Relaxed surfaces of RhSc3O6 (R3)

Miller indices refer to the conventional cell with roughly a = 5.3 Å, c = 14.1 Å. A slab's termination, or an adsorbate's site, needn't be the most stable one. Unless it was free, the lattice is the bulk crystal's, which may come from another functional.

A (01-12) slab (18 O, 3 Rh and 9 Sc atoms), relaxed in r2SCAN+rVV10 with the first 10 atoms held:
30
Lattice="5.2572 0 0 0 5.6201 0 0 0 24.8859" pbc="T T F"
O 1.873 1.71 11.282
O 0.763 4.511 11.309
Sc 0 2.442 11.616
Sc 2.629 5.344 11.674
O 4.222 0.927 12.502
O 3.685 3.754 12.489
Rh 0 4.867 13.172
Sc 2.629 2.196 13.261
O 1.791 0.22 13.604
O 0.81 3.04 13.602
O 3.346 1.295 7.417
O 4.466 4.119 7.52
Sc 5.047 2.214 7.93
Sc 2.754 4.976 7.862
O 1.02 0.618 8.557
O 1.579 3.385 8.565
Rh 2.592 1.708 9.286
Sc 0.057 4.664 9.408
O 3.431 5.492 9.742
O 4.391 2.651 9.784
O 3.399 2.057 15.119
O 4.519 4.868 15.089
Sc 2.626 5.583 15.494
Sc 0.06 2.828 15.587
O 1.098 1.236 16.357
O 1.603 4.085 16.366
Rh 2.715 2.419 16.899
Sc 5.171 5.282 17.053
O 3.553 0.677 17.323
O 4.393 3.436 17.332

A (0001) slab (18 O, 3 Rh and 9 Sc atoms), relaxed in r2SCAN+rVV10 with the first 10 atoms held:
30
Lattice="5.2572 0 0 -2.6286 4.5529 0 0 0 28.4091" pbc="T T F"
Sc 0 3.035 12.18
O 0.763 1.375 13.075
O -1.819 3.204 13.075
O 1.056 4.526 13.075
Sc 2.629 1.518 13.973
Rh 0 0 14.381
O 1.791 0.161 15.433
O 4.222 1.471 15.433
O 1.873 2.921 15.433
Sc 0 3.035 16.229
Sc 0 0 7.921
O 3.39 0.101 8.288
O 1.021 1.567 8.288
O 3.475 2.886 8.288
Sc 0 3.035 9.287
Rh 2.629 1.518 9.536
O -0.837 1.635 10.655
O 1.631 3.01 10.655
O -0.794 4.46 10.655
Sc 0 0 11.571
Sc 2.629 1.518 16.938
O 0.808 1.64 17.794
O -1.613 3.033 17.794
O 0.804 4.433 17.794
Sc 0 0 18.916
Rh 0 3.035 19.052
O -0.755 1.512 20.154
O 1.696 3.143 20.154
O -0.941 4.451 20.154
Sc 2.629 1.518 20.554

A (11-23) slab (30 O, 5 Rh and 15 Sc atoms), relaxed in r2SCAN+rVV10 with the first 14 atoms held:
50
Lattice="5.6201 0 0 2.4589 8.7675 0 0 0 26.0575" pbc="T T F"
O 4.511 0.339 11.105
Sc 2.442 0.891 11.715
Sc 4.655 6.576 12.045
O 2.679 7.178 12.72
Sc 5.344 3.23 12.916
O 1.71 4.081 12.893
O 0.927 1.435 12.965
Rh 4.867 0.211 13.114
O 5.499 8.063 13.147
O 3.754 1.924 13.188
O 4.511 5.067 13.403
Sc 2.442 5.62 14.012
Sc 2.196 2.537 14.343
O 5.84 3.139 15.018
Sc 6.904 6.169 7.772
O 5.092 6.497 8.205
O 4.121 3.354 8.348
O 3.297 0.766 8.396
O 0.734 1.276 8.526
Sc 2.261 2.575 8.555
Rh 4.201 8.334 8.623
O 1.329 4.463 8.738
O 2.408 7.333 8.664
Sc 4.802 4.811 9.47
Sc 4.738 1.698 9.553
O 2.665 2.483 10.507
O 4.128 8.121 10.588
O 3.362 5.462 10.729
Sc 2.14 7.264 10.709
O 5.499 3.282 10.809
Rh 1.679 4.258 10.823
O 6.18 5.959 10.88
O 4.904 0.095 15.216
Sc 5.449 7.957 15.214
O 6.575 6.157 15.257
O 3.057 4.039 15.395
Rh 4.884 4.953 15.375
O 3.803 6.674 15.434
O 2.084 1.008 15.681
Sc 5.626 1.708 16.568
Sc 2.358 7.375 16.665
Sc 2.963 3.927 17.405
O 4.858 4.84 17.425
O 5.922 7.843 17.353
Rh 2.47 0.961 17.588
O 4.04 2.2 17.631
O 0.7 0.015 17.697
O 1.451 2.65 17.743
O 2.089 5.75 18.04
Sc 5.852 6.153 18.303

A (2-1-13) slab (30 O, 5 Rh and 15 Sc atoms), relaxed in r2SCAN+rVV10 with the first 16 atoms held:
50
Lattice="5.6201 0 0 2.4589 8.7675 0 0 0 26.1901" pbc="T T F"
O 4.797 3.411 11.107
Rh 1.004 2.871 11.847
Sc 7.1 5.89 12.045
O 3.467 5.381 12.729
Sc 3.952 0.468 12.916
O 2.683 2.232 12.902
O 4.435 8.332 12.973
O 5.511 1.755 13.148
Sc 4.199 3.551 13.247
O 6.268 4.371 13.189
O 7.256 7.45 13.404
Rh 3.463 6.91 14.145
Sc 1.48 1.161 14.343
O 3.467 0.653 15.026
Sc 6.411 4.507 15.214
O 5.142 6.271 15.2
Sc 4.892 6.445 7.868
O 6.733 6.046 8.119
O 5.954 2.929 8.331
Sc 1.392 1.228 8.434
O 5.22 0.245 8.456
O 2.959 2.46 8.474
Sc 1.853 4.181 8.703
O 3.765 5.154 8.654
O 4.871 8.195 8.744
Sc 4.55 1.946 9.536
Rh 6.694 7.648 9.562
O 1.029 1.348 10.475
O 1.987 4.293 10.7
Sc 3.965 5.195 10.656
O 2.693 7 10.666
O 5.516 6.482 10.828
O 3.825 0.365 10.882
Sc 4.229 8.305 10.945
O 4.475 3.584 15.309
O 2.336 5.794 15.458
Sc 6.653 7.607 15.484
O 3.118 8.413 15.495
O 1.696 2.749 15.713
Rh 3.513 2.154 16.527
Sc 3.86 5.106 16.655
O 5.911 4.691 17.42
O 5.269 1.603 17.478
Sc 3.22 8.646 17.484
O 7.023 7.641 17.579
Sc 1.224 2.818 17.741
O 2.303 1.061 17.781
O 3.109 3.688 17.81
O 4.008 6.734 18.082
Rh 5.842 6.433 18.214
